Relaxed structures from a DFT study of one Y atom on free-standing monolayer 1T-HfSe2 with one Se vacancy in the upper face

They can include metastable forms and reference structures, such as a clean host or a free molecule. Learned potentials proposed many of the starting structures, and made any amorphous part.

A slab (Hf16Se31Y, net moment 1 μB), relaxed in r2SCAN+rVV10:
48
Lattice="15.019 0 0 -7.5095 13.0068 0 0 0 17" pbc="T T F"
Se -5.552 11.88 6.492
Se -0.062 2.215 6.592
Se 5.559 11.952 6.59
Se 3.902 2.241 6.676
Se 11.152 2.228 6.729
Se 7.517 8.501 6.667
Se -1.933 5.418 6.784
Se 1.91 5.415 6.788
Se 9.361 5.376 6.847
Se -3.763 8.617 6.753
Se 3.776 8.649 6.79
Se 0.01 8.667 6.781
Se -1.835 11.959 6.759
Se 1.851 11.972 6.788
Se 7.527 2.205 6.853
Se 5.641 5.413 6.855
Hf 1.905 1.127 7.877
Hf 7.489 10.79 7.867
Hf 13.013 1.157 8.067
Hf -3.718 10.818 8.181
Hf 5.649 1.105 8.347
Hf -0.001 4.36 8.269
Hf -1.87 7.593 8.337
Hf 1.884 7.585 8.35
Hf 9.378 7.557 8.334
Hf -0.002 10.83 8.342
Hf 3.734 10.83 8.272
Hf 9.335 1.078 8.42
Hf 3.766 4.336 8.389
Hf 11.243 4.381 8.416
Hf 5.639 7.574 8.385
Hf 7.504 4.336 8.491
Se 3.604 0.015 9.8
Se 11.407 0.017 9.821
Se 1.778 3.039 9.773
Se 13.199 3.121 9.816
Se 9.303 9.857 9.79
Se 5.776 9.954 9.773
Se -3.745 6.53 9.948
Se 0.002 6.465 9.881
Se 3.749 6.509 9.95
Se -1.943 9.791 9.87
Se 1.913 9.772 9.883
Se 5.583 3.22 9.973
Se 9.398 3.246 9.995
Se 7.514 6.561 9.969
Se -0.02 12.983 9.955
Y -6.479 12.382 10.508

A slab (Hf16Se31Y, net moment 1 μB), relaxed in r2SCAN+rVV10:
48
Lattice="15.019 0 0 -7.5095 13.0068 0 0 0 17" pbc="T T F"
Se -5.564 11.866 6.46
Se -0.074 2.187 6.607
Se 5.563 11.951 6.599
Se 3.876 2.212 6.707
Se 11.131 2.228 6.741
Se 7.516 8.508 6.71
Se -1.848 11.95 6.746
Se -1.946 5.404 6.792
Se 1.893 5.391 6.785
Se 9.343 5.377 6.848
Se -3.778 8.596 6.76
Se 3.766 8.638 6.79
Se -0.003 8.652 6.797
Se 1.839 11.964 6.786
Se 7.51 2.199 6.856
Se 5.625 5.402 6.861
Hf 1.873 1.087 7.903
Hf 7.485 10.808 7.899
Hf 12.987 1.159 8.066
Hf -3.773 10.827 8.185
Hf -0.02 4.355 8.291
Hf -1.902 7.599 8.332
Hf 1.868 7.57 8.349
Hf -0.044 10.823 8.329
Hf 3.711 10.818 8.28
Hf 5.623 1.093 8.353
Hf 9.312 1.073 8.416
Hf 3.747 4.318 8.397
Hf 11.213 4.382 8.418
Hf 5.624 7.565 8.392
Hf 9.359 7.568 8.363
Hf 7.49 4.332 8.493
Se 3.612 0.007 9.815
Se 11.379 0.013 9.819
Se 1.757 3.03 9.785
Se 13.171 3.113 9.828
Se 9.289 9.85 9.826
Se 5.747 9.946 9.777
Se -3.757 6.527 9.945
Se -0.02 6.469 9.883
Se 3.725 6.504 9.939
Se -1.964 9.788 9.874
Se 1.883 9.764 9.881
Se -0.038 12.973 9.938
Se 5.557 3.214 9.987
Se 9.376 3.239 10.004
Se 7.483 6.558 9.983
Y -6.452 12.382 10.54

A slab (Hf16Se31Y, net moment 1 μB), relaxed in r2SCAN+rVV10:
48
Lattice="15.019 0 0 -7.5095 13.0068 0 0 0 17" pbc="T T F"
Se 5.562 11.88 6.455
Se 0.072 2.203 6.607
Se -5.569 11.969 6.61
Se 3.885 2.248 6.742
Se 11.136 2.232 6.709
Se 7.499 8.535 6.719
Se -1.897 5.411 6.795
Se 1.943 5.421 6.795
Se 3.777 8.616 6.76
Se -3.771 8.657 6.792
Se -0.001 8.67 6.8
Se -1.845 11.982 6.79
Se 1.84 11.969 6.754
Se 7.505 2.221 6.854
Se 5.672 5.399 6.862
Se 9.39 5.424 6.866
Hf 13.142 1.103 7.9
Hf 7.527 10.835 7.914
Hf 2.032 1.174 8.071
Hf 3.779 10.856 8.185
Hf 0.018 4.373 8.292
Hf 1.901 7.626 8.335
Hf -3.715 10.836 8.289
Hf 0.041 10.843 8.33
Hf 5.707 1.093 8.417
Hf 9.396 1.109 8.357
Hf 11.264 4.339 8.399
Hf 3.799 4.399 8.421
Hf -1.871 7.594 8.356
Hf 5.658 7.59 8.369
Hf 9.39 7.591 8.401
Hf 7.527 4.349 8.497
Se 3.637 0.033 9.827
Se 11.393 0.029 9.821
Se 13.261 3.04 9.786
Se 1.845 3.132 9.83
Se 5.725 9.872 9.831
Se -5.748 9.96 9.788
Se -3.726 6.519 9.943
Se 0.017 6.485 9.887
Se 3.754 6.546 9.947
Se -1.884 9.782 9.885
Se 1.962 9.808 9.876
Se 0.033 12.989 9.94
Se 9.459 3.234 9.987
Se 5.638 3.256 10.007
Se 7.532 6.577 9.992
Y 6.435 12.414 10.545

A slab (Hf16Se31Y, net moment 1 μB), relaxed in r2SCAN+rVV10:
48
Lattice="15.019 0 0 -7.5095 13.0068 0 0 0 17" pbc="T T F"
Y -0.002 0.002 6.293
Se -0.002 2.392 7.367
Se -5.442 11.813 7.367
Se 5.439 11.813 7.368
Se 3.773 2.181 7.477
Se 11.242 2.181 7.477
Se 7.508 8.648 7.477
Se 7.507 2.184 7.59
Se -1.905 5.442 7.553
Se 1.901 5.443 7.553
Se 5.644 5.413 7.59
Se 9.372 5.413 7.59
Se -3.751 8.639 7.553
Se 3.747 8.64 7.553
Se -0.002 8.673 7.566
Se -1.848 11.935 7.553
Se 1.844 11.935 7.553
Hf 1.926 1.115 8.936
Hf 13.089 1.115 8.936
Hf 7.508 10.78 8.937
Hf 5.642 1.071 9.131
Hf 9.374 1.07 9.132
Hf -0.002 4.423 9.112
Hf 3.747 4.354 9.132
Hf 11.269 4.354 9.133
Hf -1.876 7.591 9.128
Hf 1.872 7.591 9.128
Hf 5.612 7.586 9.132
Hf 9.403 7.585 9.132
Hf -3.684 10.797 9.112
Hf -0.002 10.837 9.129
Hf 3.679 10.798 9.112
Hf 7.508 4.336 9.198
Se 3.633 0.01 10.598
Se 11.38 0.01 10.598
Se 1.824 3.146 10.598
Se 13.191 3.146 10.599
Se 5.697 9.854 10.599
Se 9.319 9.854 10.599
Se 7.507 0.001 10.707
Se 5.601 3.236 10.695
Se 9.415 3.236 10.695
Se -3.756 6.504 10.707
Se -0.002 6.502 10.705
Se 3.753 6.505 10.707
Se 7.507 6.539 10.695
Se -1.882 9.758 10.706
Se 1.878 9.758 10.706

A slab (Hf16Se31Y, net moment 1 μB), relaxed in r2SCAN+rVV10:
48
Lattice="15.019 0 0 -7.5095 13.0068 0 0 0 17" pbc="T T F"
Y 7.509 10.807 6.15
Se 3.906 2.252 7.514
Se 11.109 2.252 7.513
Se 7.507 8.504 7.547
Se -1.898 5.425 7.609
Se 1.894 5.425 7.609
Se -3.767 8.671 7.648
Se -0.002 8.672 7.604
Se 3.762 8.671 7.648
Se -1.883 11.926 7.645
Se 1.879 11.926 7.644
Se -0.002 2.07 7.697
Se 7.507 2.187 7.668
Se 5.644 5.433 7.653
Se 9.37 5.433 7.653
Se -5.645 11.95 7.677
Se 5.641 11.949 7.675
Hf 2.149 1.306 8.998
Hf 12.866 1.306 8.996
Hf -0.002 4.381 9.142
Hf 5.706 1.078 9.236
Hf 9.309 1.078 9.236
Hf 3.802 4.424 9.24
Hf 11.212 4.424 9.239
Hf -1.857 7.574 9.173
Hf 1.853 7.574 9.173
Hf 7.507 10.517 9.186
Hf -3.665 10.785 9.248
Hf -0.002 10.834 9.179
Hf 3.661 10.785 9.247
Hf 7.507 4.356 9.276
Hf 5.549 7.533 9.286
Hf 9.465 7.533 9.286
Se 3.659 0.024 10.686
Se 11.356 0.024 10.684
Se 1.867 3.209 10.705
Se 13.148 3.209 10.703
Se -0.002 6.476 10.742
Se 5.624 3.247 10.793
Se 9.391 3.246 10.792
Se -3.715 6.515 10.849
Se 3.711 6.516 10.85
Se 7.507 6.514 10.784
Se -1.86 9.728 10.789
Se 1.856 9.729 10.789
Se -5.632 9.777 10.794
Se 5.627 9.777 10.794
Se -0.002 12.981 10.831

A slab (Hf16Se31Y, net moment 1 μB), relaxed in r2SCAN+rVV10:
48
Lattice="15.019 0 0 -7.5095 13.0068 0 0 0 17" pbc="T T F"
Y 3.734 13.001 6.247
Se 11.084 2.422 7.308
Se 3.914 2.261 7.423
Se 7.512 8.517 7.446
Se 1.704 11.852 7.447
Se 7.505 2.188 7.53
Se -1.883 5.434 7.537
Se 3.749 8.695 7.537
Se 5.782 11.888 7.5
Se -0.035 2.062 7.634
Se 1.885 5.414 7.56
Se 5.633 5.429 7.567
Se 9.348 5.457 7.558
Se -3.761 8.66 7.582
Se -0.027 8.669 7.552
Se -5.687 11.947 7.627
Se -1.895 11.921 7.567
Hf 2.172 1.239 8.856
Hf 12.785 1.238 8.89
Hf 7.543 10.509 8.93
Hf 5.767 1.062 9.144
Hf 9.4 1.062 9.085
Hf -0.026 4.348 9.089
Hf 3.78 4.422 9.147
Hf 11.247 4.354 9.136
Hf -1.878 7.57 9.133
Hf 1.855 7.636 9.08
Hf 5.584 7.567 9.132
Hf -3.727 10.826 9.124
Hf 3.745 10.941 9.072
Hf 7.539 4.33 9.17
Hf 9.456 7.496 9.185
Hf -0.035 10.807 9.171
Se 3.693 0.055 10.612
Se 1.878 3.166 10.598
Se 13.128 3.192 10.613
Se 1.913 9.759 10.649
Se 5.672 9.821 10.614
Se 9.331 9.768 10.649
Se 11.323 0.03 10.677
Se 5.628 3.241 10.672
Se 9.385 3.227 10.675
Se 0.011 6.478 10.667
Se 3.742 6.527 10.709
Se 7.49 6.509 10.692
Se -1.898 9.75 10.724
Se 0.036 12.992 10.707
Se -3.732 6.488 10.753

A slab (Hf16Se31Y, net moment 1 μB), relaxed in r2SCAN+rVV10:
48
Lattice="15.019 0 0 -7.5095 13.0068 0 0 0 17" pbc="T T F"
Y 7.51 12.985 6.234
Se 3.915 2.264 7.397
Se 11.098 2.265 7.402
Se 7.507 8.485 7.371
Se -3.743 8.666 7.546
Se 3.739 8.667 7.548
Se -5.537 11.884 7.542
Se 5.539 11.89 7.546
Se -0.004 2.223 7.561
Se 7.507 2.192 7.571
Se -1.884 5.433 7.565
Se 1.877 5.433 7.563
Se 5.648 5.411 7.578
Se 9.364 5.41 7.576
Se -0.004 8.678 7.56
Se -1.858 11.917 7.562
Se 1.854 11.919 7.565
Hf 7.512 10.481 8.83
Hf 2.212 1.253 8.879
Hf 12.802 1.26 8.889
Hf 5.719 1.056 9.148
Hf 9.446 7.537 9.148
Hf -1.884 7.606 9.119
Hf 1.876 7.604 9.116
Hf -0.005 10.834 9.129
Hf 9.291 1.058 9.151
Hf 7.507 4.344 9.216
Hf 3.783 4.418 9.157
Hf 11.23 4.423 9.157
Hf -0.002 4.484 9.159
Hf 5.572 7.536 9.151
Hf -3.664 10.785 9.162
Hf 3.654 10.781 9.163
Se 3.674 0.032 10.627
Se 11.342 0.029 10.625
Se 1.865 3.164 10.595
Se 13.152 3.168 10.598
Se 5.721 9.806 10.596
Se 9.296 9.805 10.601
Se 5.616 3.239 10.702
Se 9.4 3.24 10.703
Se 0 6.522 10.738
Se 7.509 6.528 10.706
Se -1.866 9.743 10.732
Se 1.863 9.742 10.732
Se -3.748 6.515 10.757
Se 3.745 6.513 10.754
Se -0.003 12.993 10.766

A slab (Hf16Se31Y, net moment 1 μB), relaxed in r2SCAN+rVV10:
48
Lattice="15.019 0 0 -7.5095 13.0068 0 0 0 17" pbc="T T F"
Se 11.043 2.24 6.6
Se 7.46 8.446 6.599
Se 5.565 11.886 6.557
Se 9.343 5.396 6.735
Se -0.001 2.172 6.791
Se -1.919 5.43 6.758
Se -3.769 8.636 6.758
Se 3.707 8.584 6.76
Se -0.03 8.658 6.793
Se -5.632 11.924 6.793
Se 1.775 11.93 6.762
Se 7.449 2.146 6.878
Se 1.883 5.396 6.856
Se 5.58 5.381 6.879
Se -1.898 11.943 6.859
Se 3.596 2.077 7.687
Hf 12.891 1.149 7.908
Hf 7.437 10.592 7.909
Hf 3.691 10.802 8.188
Hf -0.11 4.349 8.316
Hf 11.2 4.343 8.324
Hf 9.359 7.53 8.325
Hf -1.918 7.566 8.34
Hf -3.802 10.741 8.319
Hf 9.327 1.057 8.372
Hf 7.536 4.35 8.398
Hf 5.579 7.549 8.371
Hf 1.799 7.59 8.37
Hf -0.041 10.777 8.372
Hf 5.795 0.951 8.543
Hf 3.715 4.546 8.541
Y 1.353 0.786 8.776
Se 5.668 9.867 9.729
Se 3.868 12.987 9.729
Se 13.075 3.054 9.776
Se 9.179 9.798 9.778
Se 9.425 3.232 9.927
Se -0.082 6.495 9.922
Se 7.508 6.55 9.926
Se 11.217 6.478 9.9
Se -1.929 9.693 9.923
Se 1.903 9.771 9.888
Se 5.857 3.381 10.135
Se 3.728 6.639 10.073
Se 0.103 12.918 10.076
Se 1.583 3.438 10.231
Se -3.744 12.664 10.232
Hf 3.737 2.161 10.443

A slab (Hf16Se31Y, net moment 1 μB), relaxed in r2SCAN+rVV10:
48
Lattice="15.019 0 0 -7.5095 13.0068 0 0 0 17" pbc="T T F"
Se 5.664 10.843 6.12
Se 10.958 2.205 6.19
Y 13.035 0.447 6.546
Se 1.805 11.69 6.635
Se 7.44 2.26 6.915
Se 7.619 8.126 6.913
Se -1.935 11.917 6.947
Se 3.794 2.284 7.049
Se 3.703 8.212 6.977
Se -5.799 12.092 7.078
Se 5.669 5.262 7.215
Se -0.083 8.453 7.167
Se -3.719 8.605 7.24
Se 1.727 5.277 7.429
Se 9.674 5.391 7.595
Se -0.227 2.196 7.672
Se -2.068 5.256 7.798
Hf 9.368 0.905 8.023
Hf 7.45 10.349 8.034
Hf 3.79 10.56 8.086
Hf 0.01 10.785 8.419
Hf 12.193 2.644 8.47
Hf 5.752 1.036 8.562
Hf 2.139 1.223 8.574
Hf -3.798 10.872 8.555
Hf 5.632 7.42 8.729
Hf 7.57 4.295 8.754
Hf 1.904 7.536 8.786
Hf 3.796 4.358 8.878
Hf -1.896 7.733 8.948
Hf 9.342 7.676 8.913
Se 11.813 0.06 9.054
Hf 0.022 4.457 9.313
Hf 11.184 4.973 9.781
Se 5.655 9.863 9.833
Se 9.692 2.823 9.938
Se 0.236 12.982 9.931
Se 2.031 9.905 9.964
Se 9.155 10.043 10.044
Se 3.784 0.029 10.141
Se -1.835 10.014 10.198
Se 5.765 3.113 10.28
Se 1.974 3.08 10.439
Se 7.495 6.397 10.385
Se 3.816 6.491 10.427
Se 0.066 6.722 10.567
Se -1.915 3.523 10.88
Se -3.827 7.238 10.866

A slab (Hf16Se31Y, net moment 1 μB), relaxed in r2SCAN+rVV10:
48
Lattice="15.019 0 0 -7.5095 13.0068 0 0 0 17" pbc="T T F"
Y 13.135 1.082 6.15
Se 3.929 2.24 7.511
Se 11.142 2.233 7.548
Se 7.529 8.477 7.513
Se -1.86 5.394 7.648
Se 1.901 5.397 7.642
Se -3.737 8.634 7.609
Se 0.024 8.653 7.604
Se 3.782 8.655 7.644
Se -1.84 11.918 7.608
Se 1.905 11.913 7.648
Se 0.04 2.128 7.674
Se 7.552 2.156 7.653
Se 5.672 5.392 7.667
Se 9.414 5.382 7.653
Se 5.683 11.901 7.676
Se -5.695 11.954 7.696
Hf 2.231 1.193 8.994
Hf 7.588 10.472 8.996
Hf -3.693 10.798 9.14
Hf 5.758 1.064 9.239
Hf 12.886 1.227 9.187
Hf 0.023 4.424 9.246
Hf 3.81 4.386 9.234
Hf 5.611 7.507 9.236
Hf 9.461 7.481 9.24
Hf -1.855 7.595 9.173
Hf 1.895 7.572 9.178
Hf 0 10.809 9.173
Hf 3.685 10.768 9.248
Hf 9.324 1.024 9.285
Hf 7.55 4.307 9.275
Hf 11.281 4.413 9.286
Se 1.876 3.14 10.683
Se -1.88 9.751 10.741
Se 5.723 9.805 10.685
Se 9.376 9.767 10.703
Se -3.774 13.003 10.702
Se -1.833 3.225 10.794
Se 5.647 3.231 10.791
Se 9.419 3.228 10.785
Se -3.7 6.515 10.849
Se 0.009 6.515 10.788
Se 3.755 6.497 10.83
Se 7.531 6.493 10.792
Se 1.868 9.734 10.789
Se 0.013 12.947 10.85
Se 3.796 12.976 10.794

A slab (Hf16Se31Y, net moment 1 μB), relaxed in r2SCAN+rVV10:
48
Lattice="15.019 0 0 -7.5095 13.0068 0 0 0 17" pbc="T T F"
Se 0.855 2.627 6.06
Se 4.189 2.33 6.694
Se -1.876 5.263 6.655
Y 13.458 1.937 6.819
Se 2.264 5.665 6.78
Se -3.799 8.645 6.9
Se 0.047 8.668 6.887
Se -1.879 11.868 6.915
Se 10.787 2.085 7.03
Se 7.473 2.228 7.003
Se 9.353 5.463 6.984
Se 7.49 8.637 7.033
Se -5.862 11.929 6.981
Se 5.836 5.53 7.065
Se 3.899 8.895 7.211
Se 1.915 11.778 7.21
Hf 2.277 1.341 7.904
Hf 0.318 4.568 8.042
Se 5.641 12.505 8.066
Hf 11.312 4.422 8.401
Hf -1.846 7.601 8.356
Hf -3.76 10.863 8.408
Hf 5.74 1.011 8.544
Hf 3.97 4.418 8.47
Hf 1.949 7.676 8.497
Hf 9.452 7.509 8.591
Hf 7.541 10.598 8.582
Hf -0.096 10.789 8.592
Hf 8.935 0.83 8.716
Hf 7.607 4.249 8.675
Hf 5.642 7.585 8.77
Hf 3.607 10.893 9.069
Se -1.51 3.112 9.441
Hf 11.671 1.329 9.45
Se 1.892 3.177 9.689
Se 3.56 0.09 9.843
Se 0.034 6.407 9.867
Se -2.028 9.614 10.022
Se 9.619 3.103 10.11
Se 5.65 3.236 10.122
Se -3.637 6.417 10.056
Se -5.62 9.793 10.107
Se 3.746 6.451 10.163
Se 7.635 6.473 10.213
Se 1.666 9.588 10.266
Se 5.728 9.771 10.321
Se -0.348 12.771 10.356
Se 3.045 12.645 10.94
